Relaxed structures from a DFT study of an O vacancy near the interface of Al2O3 on 4H-SiC(0001)

They can include metastable forms and reference structures, such as a clean host or a free molecule. Learned potentials proposed many of the starting structures, and made any amorphous part.

A periodic cell (Al50C75H4O80Si75), relaxed in r2SCAN:
284
Lattice="11.0974 0 0 -0.4268 11.0892 0 0.2194 0.2714 24.2736" pbc="T T T"
C 8.172 0.783 0.122
C 10.32 3.065 0.221
C 7.308 3.733 0.215
C 4.275 4.425 0.176
C 6.48 6.642 0.225
C 0.432 8.194 0.205
C 5.58 9.615 0.179
C 0.051 0.076 0.293
C 5.168 1.503 0.314
C 3.424 7.499 0.277
C 8.671 8.9 0.26
C 2.582 10.462 0.283
C 2.207 2.322 0.376
C 1.286 5.222 0.377
C 9.453 5.965 0.427
Si 6.479 0.252 0.803
Si 8.6 2.507 0.792
Si 5.601 3.256 0.841
Si 4.734 6.175 0.764
Si 6.885 8.386 0.791
Si 0.452 1.826 0.883
Si 7.724 5.435 0.904
Si 1.697 7.002 0.865
Si 3.917 9.193 0.899
Si 0.866 9.882 0.883
Si 8.993 10.668 0.855
Si 3.484 1.058 0.981
Si 2.631 4.041 1.001
Si 9.908 7.685 0.986
Si 10.698 4.726 1.052
C 6.461 0.283 2.725
C 8.592 2.508 2.727
C 5.595 3.256 2.75
C 4.728 6.212 2.706
C 6.898 8.425 2.714
C 3.465 1.045 2.826
C 0.483 1.79 2.779
C 2.61 4.012 2.848
C 7.724 5.458 2.79
C 1.742 6.954 2.774
C 9.873 7.693 2.842
C 3.882 9.19 2.775
C 0.906 9.912 2.776
C 9.014 10.654 2.755
C 10.709 4.728 2.883
Si 1.747 0.545 3.417
Si 9.859 1.29 3.394
Si 6.884 2.015 3.366
Si 3.905 2.777 3.434
Si 8.987 4.221 3.434
Si 6.01 4.983 3.389
Si 3.039 5.747 3.415
Si 8.152 7.19 3.408
Si 5.178 7.934 3.358
Si 2.178 8.678 3.41
Si 10.29 9.427 3.418
Si 7.308 10.149 3.378
Si 4.336 10.897 3.411
Si 0.902 3.498 3.461
Si 0.052 6.465 3.461
C 1.75 0.544 5.306
C 9.859 1.289 5.296
C 6.873 2.017 5.278
C 3.893 2.767 5.317
C 0.903 3.498 5.336
C 8.997 4.232 5.322
C 6.012 4.984 5.29
C 3.036 5.732 5.309
C 0.048 6.46 5.338
C 8.149 7.197 5.303
C 5.169 7.936 5.271
C 2.179 8.676 5.304
C 10.289 9.426 5.306
C 7.301 10.149 5.281
C 4.318 10.894 5.3
Si 6.451 0.292 5.916
Si 3.461 1.037 5.925
Si 0.469 1.772 5.937
Si 8.57 2.51 5.932
Si 5.604 3.259 5.923
Si 2.612 4.002 5.938
Si 10.71 4.73 5.949
Si 7.719 5.474 5.93
Si 4.743 6.218 5.928
Si 1.756 6.953 5.946
Si 9.857 7.698 5.932
Si 6.87 8.429 5.922
Si 3.891 9.166 5.921
Si 0.899 9.907 5.931
Si 9.002 10.652 5.922
C 6.438 0.287 7.804
C 3.457 1.039 7.807
C 0.469 1.77 7.819
C 8.562 2.51 7.824
C 5.604 3.263 7.812
C 2.61 3.999 7.823
C 10.709 4.728 7.832
C 7.728 5.478 7.815
C 4.743 6.216 7.82
C 1.752 6.944 7.83
C 9.857 7.699 7.81
C 6.864 8.428 7.813
C 3.883 9.166 7.817
C 0.899 9.899 7.814
C 8.998 10.652 7.809
Si 8.13 0.78 8.448
Si 5.171 1.534 8.427
Si 2.18 2.273 8.44
Si 10.273 2.994 8.445
Si 4.321 4.488 8.448
Si 8.57 8.925 8.447
Si 2.602 10.406 8.444
Si 10.714 11.127 8.438
Si 7.303 3.77 8.467
Si 1.322 5.218 8.463
Si 9.432 5.979 8.453
Si 6.453 6.701 8.466
Si 3.458 7.442 8.457
Si 0.467 8.172 8.453
Si 5.588 9.652 8.464
C 8.102 0.77 10.349
C 5.165 1.544 10.3
C 2.179 2.283 10.344
C 10.255 2.979 10.328
C 4.319 4.481 10.348
C 9.448 5.995 10.326
C 0.476 8.162 10.348
C 8.565 8.931 10.326
C 2.599 10.42 10.344
C 10.715 11.114 10.322
C 7.308 3.788 10.389
C 1.317 5.201 10.368
C 6.458 6.695 10.357
C 3.446 7.435 10.356
C 5.572 9.64 10.375
Si 3.464 1.068 10.924
Si 0.463 1.759 10.91
Si 8.538 2.492 10.913
Si 5.606 3.256 10.947
Si 0.898 9.884 10.948
Si 8.987 10.65 10.922
Si 6.383 0.278 10.988
Si 2.612 4 10.953
Si 10.68 4.719 10.952
Si 4.753 6.213 10.958
Si 1.74 6.915 10.97
Si 9.854 7.718 10.968
Si 6.868 8.413 11.012
Si 3.858 9.158 10.955
Si 7.781 5.532 11.05
H 0.504 1.717 12.384
O 10.579 4.655 12.536
H 4.716 6.189 12.45
O 6.126 0.312 12.621
O 3.57 1.167 12.599
O 8.405 2.425 12.575
O 5.579 3.164 12.623
O 2.755 4.013 12.635
O 1.827 6.874 12.634
O 9.764 7.897 12.623
O 6.921 8.28 12.612
O 3.697 9.26 12.613
O 0.895 9.703 12.596
O 9.069 10.733 12.557
O 8.013 5.689 12.684
Al 4.145 10.903 13.44
Al 3.948 2.87 13.58
Al 8.132 7.433 13.575
Al 9.336 4.127 13.668
Al 2.058 8.493 13.655
Al 10.19 9.454 13.689
Al 9.532 1.039 13.785
Al 6.897 2.349 13.766
Al 2.555 5.427 13.933
O 10.289 2.627 14.15
O 10.482 11.142 14.42
O 7.904 0.992 14.616
O 5.069 1.828 14.61
O 7.719 3.769 14.606
O 8.739 8.902 14.624
O 2.804 10.236 14.619
O 3.931 4.371 14.738
O 2.906 7.091 14.715
O 2.034 1.718 14.829
O 0.542 8.838 14.775
Al 1.104 11.072 14.87
Al 0.69 2.823 15.04
O 1.257 4.572 14.952
O 9.756 5.249 15.053
O 7.62 6.837 15.249
Al 7.926 5.15 15.738
Al 6.574 11.115 15.776
Al 0.14 5.523 15.973
Al 3.957 9.669 16.084
Al 8.168 8.404 16.232
Al 4.745 1.41 16.282
Al 4.442 4.428 16.425
Al 2.872 7.202 16.476
O 10.98 2.412 16.635
O 0.994 6.925 16.602
Al 0.408 8.652 16.605
O 0.614 10.711 16.62
O 6.236 4.414 16.761
O 4.566 7.983 16.84
O 2.369 8.924 16.83
O 6.405 1.427 16.895
O 7.402 10.031 16.907
O 4.052 2.811 17.143
O 9.733 8.484 17.147
O 3.492 11.158 17.055
O 8.885 5.068 17.32
O 3.254 5.56 17.261
Al 0.255 0.97 17.575
O 0.347 4.739 17.634
Al 6.871 2.976 17.693
Al 10.051 3.587 17.75
O 7.318 7.456 17.729
Al 1.953 10.462 17.851
O 8.546 2.639 18.094
Al 5.654 7.78 18.222
O 1.864 1.124 18.388
Al 1.886 5.192 18.411
Al 8.659 6.478 18.367
Al 3.295 2.139 18.592
O 0.607 9.074 18.605
O 9.686 11.233 18.555
Al 7.139 10.322 18.684
O 5.561 9.49 18.895
Al 9.919 9.085 18.971
O 10.653 2.625 19.226
O 2.39 3.583 19.208
Al 9.165 1.471 19.4
O 6.177 3.47 19.36
O 9.84 7.246 19.421
O 2.705 10.02 19.36
O 4.616 1.201 19.483
O 5.378 6.462 19.527
O 7.384 0.821 19.556
O 8.207 9.31 19.613
O 1.702 6.452 19.684
Al 4.323 10.48 19.675
O 8.153 5.508 19.773
Al 1.802 8.429 19.828
Al 6.491 5.121 19.953
Al 1.028 2.846 20.111
Al 5.94 2.053 20.452
O 3.405 8.141 20.596
Al 9.447 6.291 20.926
O 1.53 1.374 21.043
O 10.224 9.703 20.954
Al 4.437 6.896 21.067
O 9.631 1.172 21.202
O 0.685 4.187 21.186
Al 1.513 5.82 21.429
Al 8.53 9.19 21.406
O 4.527 10.337 21.441
Al 11.167 0.269 21.486
O 1.382 9.082 21.517
O 4.435 2.564 21.607
O 3.429 5.476 21.604
O 11.031 6.846 21.739
O 8.292 7.399 21.71
O 7.217 2.343 21.794
O 6.458 5.15 21.789
O 5.74 7.886 21.86
O 9.259 4.691 22.021
Al 3.039 9.334 22.037
O 7.283 10.365 21.967
Al 2.999 1.443 22.124
Al 8.273 0.947 22.381
Al 7.667 3.959 22.524
Al 0.003 8.529 22.525
Al 5.768 9.605 22.487
Al 3.943 4.067 22.616
Al 6.896 6.789 22.572
Al 10.852 4.198 22.734
O 2.76 10.96 23.032
O 0.391 0.348 23.142
O 3.52 8.035 23.12
O 9.371 9.148 23.119
O 2.608 2.817 23.175
O 1.234 5.252 23.221
H 5.363 1.767 23.494
H 9.725 6.284 23.613

A periodic cell (Al50C75H4O80Si75, charge +1, net moment 1 μB), relaxed in r2SCAN:
284
Lattice="11.0974 0 0 -0.4268 11.0892 0 0.2194 0.2714 24.2736" pbc="T T T"
C 8.174 0.785 0.121
C 10.319 3.065 0.221
C 7.309 3.732 0.221
C 4.275 4.423 0.172
C 6.481 6.642 0.23
C 0.429 8.192 0.205
C 5.583 9.616 0.178
C 0.05 0.076 0.292
C 5.168 1.502 0.309
C 3.424 7.493 0.258
C 8.669 8.897 0.268
C 2.58 10.46 0.283
C 2.207 2.321 0.373
C 1.284 5.221 0.373
C 9.452 5.964 0.428
Si 6.48 0.252 0.801
Si 8.6 2.507 0.795
Si 5.6 3.255 0.84
Si 4.734 6.173 0.761
Si 6.885 8.385 0.796
Si 0.451 1.825 0.881
Si 7.725 5.434 0.908
Si 1.697 7 0.859
Si 3.918 9.188 0.89
Si 0.865 9.88 0.882
Si 8.993 10.668 0.856
Si 3.485 1.056 0.978
Si 2.63 4.04 0.998
Si 9.907 7.683 0.99
Si 10.698 4.726 1.053
C 6.463 0.281 2.722
C 8.593 2.506 2.727
C 5.595 3.253 2.748
C 4.729 6.209 2.703
C 6.9 8.421 2.717
C 3.466 1.042 2.822
C 0.484 1.787 2.776
C 2.611 4.01 2.844
C 7.726 5.455 2.794
C 1.745 6.951 2.77
C 9.875 7.688 2.845
C 3.884 9.183 2.767
C 0.906 9.907 2.773
C 9.015 10.651 2.755
C 10.71 4.726 2.884
Si 1.748 0.54 3.411
Si 9.86 1.286 3.39
Si 6.885 2.012 3.363
Si 3.906 2.774 3.429
Si 8.99 4.219 3.435
Si 6.011 4.98 3.388
Si 3.041 5.745 3.412
Si 8.155 7.187 3.412
Si 5.18 7.929 3.357
Si 2.18 8.674 3.405
Si 10.291 9.423 3.416
Si 7.309 10.145 3.375
Si 4.338 10.891 3.403
Si 0.904 3.496 3.457
Si 0.056 6.463 3.461
C 1.752 0.536 5.301
C 9.858 1.283 5.291
C 6.875 2.013 5.275
C 3.896 2.762 5.312
C 0.906 3.494 5.333
C 9.002 4.229 5.324
C 6.015 4.981 5.292
C 3.041 5.729 5.309
C 0.056 6.456 5.34
C 8.156 7.192 5.309
C 5.174 7.928 5.272
C 2.185 8.67 5.302
C 10.292 9.42 5.305
C 7.303 10.142 5.279
C 4.322 10.885 5.292
Si 6.454 0.285 5.907
Si 3.466 1.029 5.909
Si 0.468 1.764 5.922
Si 8.571 2.505 5.927
Si 5.606 3.254 5.916
Si 2.617 3.999 5.93
Si 10.716 4.726 5.945
Si 7.723 5.469 5.931
Si 4.747 6.214 5.931
Si 1.763 6.95 5.947
Si 9.865 7.694 5.935
Si 6.875 8.422 5.922
Si 3.897 9.157 5.917
Si 0.902 9.897 5.925
Si 9.005 10.645 5.915
C 6.442 0.279 7.796
C 3.464 1.029 7.789
C 0.467 1.76 7.801
C 8.565 2.506 7.823
C 5.607 3.257 7.807
C 2.615 3.994 7.818
C 10.718 4.726 7.832
C 7.733 5.471 7.82
C 4.748 6.21 7.834
C 1.765 6.939 7.839
C 9.869 7.693 7.821
C 6.872 8.419 7.819
C 3.892 9.154 7.818
C 0.903 9.883 7.814
C 9.002 10.642 7.803
Si 8.136 0.771 8.433
Si 5.177 1.527 8.412
Si 2.178 2.26 8.398
Si 10.279 2.991 8.429
Si 4.328 4.478 8.448
Si 8.579 8.916 8.447
Si 2.608 10.393 8.42
Si 10.718 11.117 8.422
Si 7.3 3.763 8.466
Si 1.332 5.218 8.459
Si 9.438 5.974 8.453
Si 6.46 6.694 8.471
Si 3.466 7.435 8.475
Si 0.481 8.155 8.471
Si 5.597 9.647 8.46
C 8.111 0.763 10.333
C 5.168 1.534 10.287
C 2.17 2.259 10.285
C 10.265 2.981 10.316
C 9.459 5.992 10.329
C 8.578 8.922 10.332
C 2.603 10.406 10.311
C 10.72 11.101 10.309
C 7.3 3.779 10.398
C 4.321 4.465 10.358
C 1.338 5.197 10.376
C 6.471 6.684 10.369
C 3.463 7.433 10.4
C 0.503 8.134 10.395
C 5.587 9.638 10.377
Si 3.455 1.054 10.85
Si 0.465 1.748 10.879
Si 8.547 2.487 10.87
Si 2.609 3.952 10.89
Si 10.698 4.721 10.94
Si 0.912 9.88 10.932
Si 8.995 10.644 10.907
Si 6.394 0.279 10.976
Si 5.594 3.234 10.978
Si 7.795 5.521 11.046
Si 4.77 6.196 10.978
Si 1.783 6.887 11.042
Si 9.865 7.714 10.987
Si 6.878 8.407 11.012
Si 3.873 9.177 10.955
H 0.508 1.72 12.357
O 3.501 1.16 12.52
O 8.43 2.412 12.534
O 10.637 4.702 12.532
H 4.743 6.148 12.47
O 9.086 10.751 12.548
O 6.148 0.353 12.618
O 2.663 3.865 12.578
O 9.774 7.92 12.647
O 6.932 8.276 12.614
O 3.701 9.368 12.605
O 0.922 9.732 12.583
O 5.542 3.104 12.659
O 8.067 5.664 12.689
O 1.96 6.779 12.771
Al 4.124 11.044 13.406
Al 3.71 2.686 13.648
Al 9.316 4.242 13.621
Al 8.153 7.475 13.587
Al 9.556 1.128 13.697
Al 6.938 2.388 13.668
Al 2.411 5.204 13.749
Al 2.134 8.701 13.675
Al 10.184 9.525 13.696
O 10.255 2.718 14.123
O 10.913 0.166 14.396
O 7.951 1.07 14.582
O 4.896 1.584 14.592
O 7.696 3.8 14.565
O 8.742 8.953 14.644
O 2.799 10.388 14.602
O 2.062 1.83 14.701
O 3.814 4.338 14.692
O 0.556 9.004 14.79
O 1.193 4.586 14.915
O 3.185 7.842 14.883
Al 1.091 11.131 14.871
Al 0.643 2.841 15.01
O 9.71 5.327 15.028
O 7.593 6.88 15.242
Al 7.877 5.18 15.706
Al 7.233 0.213 15.876
Al 0.094 5.557 15.936
Al 3.735 9.405 15.969
Al 8.16 8.417 16.243
Al 4.724 1.352 16.32
Al 4.381 4.415 16.377
O 0.994 6.958 16.428
Al 2.835 7.216 16.514
O 10.998 2.441 16.612
Al 0.396 8.7 16.612
O 0.645 10.812 16.629
O 6.176 4.429 16.708
O 6.413 1.494 16.853
O 7.402 10.071 16.944
O 4.499 7.968 17.002
O 2.262 8.926 16.961
O 3.618 10.991 16.997
O 4.032 2.786 17.118
O 9.73 8.504 17.141
O 3.182 5.54 17.2
O 8.82 5.059 17.292
Al 0.278 1.036 17.627
O 0.305 4.805 17.607
Al 6.869 3.051 17.689
Al 10.038 3.608 17.722
O 7.299 7.478 17.74
Al 1.992 10.512 17.855
O 8.543 2.651 18.08
Al 5.641 7.79 18.308
O 1.935 1.171 18.367
Al 1.853 5.201 18.415
Al 8.615 6.459 18.371
O 9.687 11.263 18.547
Al 3.325 2.207 18.639
O 0.566 9.092 18.639
Al 7.137 10.323 18.741
Al 9.909 9.06 18.988
O 5.579 9.498 18.959
O 10.692 2.617 19.167
O 2.378 3.623 19.215
O 6.158 3.49 19.346
O 4.645 1.214 19.443
Al 9.167 1.483 19.394
O 9.818 7.218 19.401
O 2.67 10.088 19.403
O 7.39 0.843 19.549
O 5.366 6.466 19.578
O 8.216 9.305 19.628
O 1.693 6.471 19.669
Al 4.312 10.483 19.684
O 8.131 5.486 19.772
Al 1.792 8.465 19.826
Al 6.467 5.128 19.993
Al 1.022 2.863 20.127
Al 5.95 2.058 20.445
O 3.415 8.177 20.564
Al 9.436 6.283 20.925
O 1.524 1.385 21.034
O 10.218 9.708 20.969
Al 4.409 6.93 21.12
O 9.638 1.202 21.189
O 0.656 4.205 21.176
Al 1.496 5.836 21.429
Al 8.531 9.19 21.428
Al 11.162 0.275 21.485
O 1.381 9.07 21.525
O 4.525 10.367 21.451
O 4.419 2.57 21.578
O 3.407 5.488 21.607
O 11.017 6.852 21.729
O 8.284 7.396 21.701
O 7.216 2.354 21.787
O 6.448 5.152 21.813
O 5.744 7.909 21.872
O 9.248 4.695 22.02
Al 3.035 9.35 22.036
O 7.289 10.384 21.958
Al 2.993 1.444 22.125
Al 8.281 0.963 22.381
Al 7.662 3.964 22.538
Al -0.002 8.529 22.531
Al 5.774 9.629 22.488
Al 3.934 4.074 22.614
Al 6.893 6.8 22.581
Al 10.84 4.207 22.741
O 2.744 10.962 23.03
O 0.377 0.352 23.139
O 3.514 8.015 23.091
O 9.363 9.137 23.126
O 2.605 2.821 23.169
O 1.222 5.257 23.216
H 5.365 1.766 23.488
H 9.722 6.286 23.614

A periodic cell (Al50C75H4O80Si75, charge +1, net moment 1 μB), relaxed in r2SCAN:
284
Lattice="11.0974 0 0 -0.4268 11.0892 0 0.2194 0.2714 24.2736" pbc="T T T"
C 8.173 0.784 0.12
C 10.318 3.066 0.223
C 7.307 3.733 0.215
C 4.275 4.425 0.174
C 6.48 6.643 0.226
C 0.433 8.191 0.208
C 5.582 9.615 0.177
C 0.052 0.077 0.291
C 5.168 1.503 0.31
C 3.426 7.495 0.27
C 8.674 8.9 0.259
C 2.583 10.46 0.283
C 2.205 2.322 0.376
C 1.286 5.221 0.378
C 9.453 5.964 0.425
Si 6.479 0.252 0.801
Si 8.599 2.507 0.794
Si 5.6 3.256 0.841
Si 4.734 6.174 0.765
Si 6.887 8.386 0.791
Si 0.45 1.826 0.883
Si 7.724 5.435 0.905
Si 1.7 7 0.866
Si 3.919 9.191 0.896
Si 0.867 9.883 0.882
Si 8.994 10.669 0.853
Si 3.485 1.058 0.979
Si 2.631 4.041 1.002
Si 9.908 7.684 0.988
Si 10.698 4.727 1.055
C 6.462 0.284 2.721
C 8.591 2.509 2.725
C 5.595 3.256 2.748
C 4.729 6.211 2.704
C 6.9 8.425 2.712
C 3.465 1.045 2.822
C 0.483 1.791 2.777
C 2.611 4.012 2.846
C 7.725 5.457 2.79
C 1.744 6.954 2.772
C 9.874 7.692 2.841
C 3.884 9.189 2.77
C 0.906 9.912 2.773
C 9.015 10.654 2.752
C 10.709 4.728 2.884
Si 1.748 0.545 3.412
Si 9.859 1.29 3.391
Si 6.884 2.015 3.364
Si 3.906 2.777 3.431
Si 8.988 4.221 3.433
Si 6.011 4.982 3.387
Si 3.041 5.747 3.413
Si 8.153 7.19 3.407
Si 5.179 7.933 3.355
Si 2.18 8.678 3.406
Si 10.29 9.428 3.414
Si 7.308 10.149 3.374
Si 4.337 10.896 3.406
Si 0.903 3.499 3.458
Si 0.053 6.466 3.459
C 1.751 0.545 5.3
C 9.859 1.289 5.292
C 6.873 2.017 5.276
C 3.895 2.767 5.314
C 0.905 3.499 5.333
C 8.998 4.233 5.321
C 6.013 4.984 5.289
C 3.039 5.733 5.307
C 0.051 6.461 5.335
C 8.151 7.197 5.302
C 5.171 7.934 5.269
C 2.182 8.676 5.299
C 10.289 9.427 5.301
C 7.301 10.148 5.277
C 4.319 10.894 5.294
Si 6.451 0.291 5.909
Si 3.463 1.038 5.916
Si 0.47 1.772 5.926
Si 8.57 2.51 5.927
Si 5.605 3.259 5.918
Si 2.616 4.004 5.931
Si 10.713 4.731 5.942
Si 7.721 5.473 5.928
Si 4.746 6.217 5.926
Si 1.758 6.955 5.941
Si 9.859 7.699 5.927
Si 6.871 8.428 5.918
Si 3.893 9.165 5.914
Si 0.9 9.907 5.921
Si 9.003 10.652 5.915
C 6.439 0.286 7.8
C 3.459 1.04 7.8
C 0.469 1.77 7.808
C 8.562 2.511 7.823
C 5.606 3.262 7.811
C 2.614 4.002 7.817
C 10.713 4.731 7.826
C 7.729 5.478 7.817
C 4.746 6.215 7.823
C 1.756 6.946 7.827
C 9.86 7.7 7.807
C 6.866 8.427 7.813
C 3.886 9.165 7.811
C 0.901 9.898 7.805
C 8.999 10.651 7.803
Si 8.132 0.778 8.437
Si 5.174 1.534 8.418
Si 2.178 2.277 8.421
Si 10.277 2.998 8.43
Si 4.324 4.487 8.448
Si 9.435 5.981 8.446
Si 0.47 8.174 8.445
Si 8.572 8.924 8.44
Si 2.603 10.403 8.425
Si 10.716 11.127 8.424
Si 7.301 3.77 8.465
Si 1.327 5.22 8.452
Si 6.456 6.701 8.466
Si 3.462 7.442 8.452
Si 5.59 9.651 8.457
C 8.104 0.768 10.341
C 5.166 1.541 10.297
C 2.173 2.288 10.322
C 10.261 2.986 10.314
C 9.453 5.997 10.322
C 0.481 8.165 10.346
C 8.569 8.93 10.324
C 2.6 10.418 10.324
C 10.718 11.115 10.31
C 7.304 3.786 10.398
C 4.322 4.476 10.358
C 1.325 5.204 10.359
C 6.463 6.693 10.363
C 3.451 7.437 10.356
C 5.576 9.638 10.373
Si 3.451 1.069 10.873
Si 0.462 1.76 10.888
Si 8.55 2.493 10.879
Si 2.611 3.997 10.945
Si 10.691 4.726 10.938
Si 3.859 9.163 10.944
Si 0.904 9.889 10.935
Si 8.992 10.649 10.903
Si 6.386 0.273 10.979
Si 5.602 3.246 10.96
Si 7.789 5.532 11.047
Si 4.756 6.212 10.96
Si 1.746 6.916 10.958
Si 9.861 7.721 10.962
Si 6.873 8.413 11.011
H 0.495 1.716 12.366
O 8.447 2.42 12.548
O 10.611 4.676 12.526
H 4.712 6.187 12.455
O 9.088 10.739 12.544
O 6.131 0.314 12.623
O 3.514 1.172 12.551
O 2.746 3.993 12.635
O 1.836 6.874 12.628
O 9.778 7.909 12.624
O 6.932 8.283 12.614
O 3.684 9.29 12.605
O 0.916 9.722 12.592
O 5.571 3.11 12.657
O 8.041 5.683 12.687
Al 4.104 10.994 13.397
Al 3.885 2.793 13.593
Al 9.359 4.168 13.646
Al 8.15 7.442 13.566
Al 2.091 8.482 13.616
Al 9.59 1.077 13.72
Al 6.967 2.371 13.686
Al 10.192 9.479 13.668
Al 2.558 5.398 13.917
O 10.309 2.66 14.136
O 10.483 11.162 14.418
O 7.964 1.043 14.588
O 4.941 1.584 14.589
O 7.724 3.775 14.585
O 8.76 8.912 14.629
O 3.925 4.294 14.749
O 2.917 7.066 14.712
O 2.917 10.216 14.663
O 2.048 1.684 14.805
O 0.6 8.922 14.777
Al 1.102 11.019 14.866
Al 0.708 2.804 15.031
O 1.265 4.557 14.955
O 9.752 5.268 15.045
O 7.623 6.849 15.239
Al 7.928 5.159 15.716
Al 7.225 0.224 15.895
Al 0.136 5.507 15.961
Al 8.175 8.398 16.225
Al 3.855 9.572 16.151
Al 4.705 1.404 16.31
Al 4.422 4.417 16.433
Al 2.823 7.156 16.468
O 10.991 2.408 16.623
O 0.959 6.93 16.557
Al 0.391 8.662 16.61
O 0.63 10.714 16.63
O 6.213 4.427 16.755
O 4.557 7.981 16.823
O 6.397 1.495 16.864
O 2.336 8.885 16.871
O 7.406 10.062 16.932
O 9.728 8.501 17.148
O 3.574 11.083 17.075
O 4.034 2.8 17.163
O 8.86 5.056 17.31
O 3.227 5.547 17.264
Al 0.266 0.981 17.586
O 0.336 4.745 17.631
Al 6.875 3.034 17.714
Al 10.05 3.58 17.739
O 7.31 7.468 17.716
Al 1.936 10.458 17.886
O 8.545 2.625 18.076
Al 5.643 7.768 18.228
O 1.896 1.121 18.369
Al 1.867 5.182 18.435
Al 8.644 6.471 18.365
O 9.69 11.229 18.544
Al 3.294 2.159 18.642
O 0.603 9.078 18.615
Al 7.13 10.297 18.729
O 5.548 9.477 18.892
Al 9.919 9.082 18.99
O 10.662 2.608 19.203
O 2.372 3.586 19.229
Al 9.164 1.458 19.396
O 6.168 3.48 19.365
O 9.837 7.233 19.408
O 2.697 10.027 19.383
O 7.384 0.812 19.539
O 4.625 1.202 19.477
O 5.364 6.465 19.529
O 8.203 9.286 19.623
O 1.691 6.454 19.686
Al 4.32 10.477 19.684
O 8.138 5.507 19.766
Al 1.793 8.423 19.844
Al 6.477 5.132 19.972
Al 1.006 2.853 20.137
Al 5.925 2.064 20.469
O 3.404 8.144 20.59
Al 9.444 6.287 20.925
O 10.219 9.707 20.937
O 1.526 1.373 21.033
Al 4.427 6.905 21.093
O 9.63 1.175 21.193
O 0.66 4.199 21.187
Al 1.506 5.822 21.441
Al 8.535 9.184 21.421
O 4.531 10.339 21.443
Al 11.163 0.265 21.487
O 1.377 9.077 21.526
O 4.421 2.566 21.597
O 3.419 5.475 21.601
O 11.026 6.849 21.736
O 8.293 7.395 21.711
O 7.214 2.343 21.787
O 6.449 5.152 21.795
O 5.747 7.89 21.857
O 9.248 4.694 22.016
Al 3.037 9.337 22.042
O 7.286 10.368 21.96
Al 2.985 1.442 22.133
Al 8.275 0.949 22.384
Al 7.662 3.959 22.53
Al 0.009 8.517 22.543
Al 5.773 9.608 22.49
Al 3.934 4.069 22.622
Al 6.897 6.792 22.579
Al 10.838 4.208 22.745
O 2.757 10.958 23.028
O 0.394 0.359 23.138
O 3.523 8.021 23.108
O 9.379 9.149 23.116
O 2.599 2.821 23.172
O 1.229 5.255 23.221
H 5.364 1.766 23.489
H 9.721 6.285 23.611
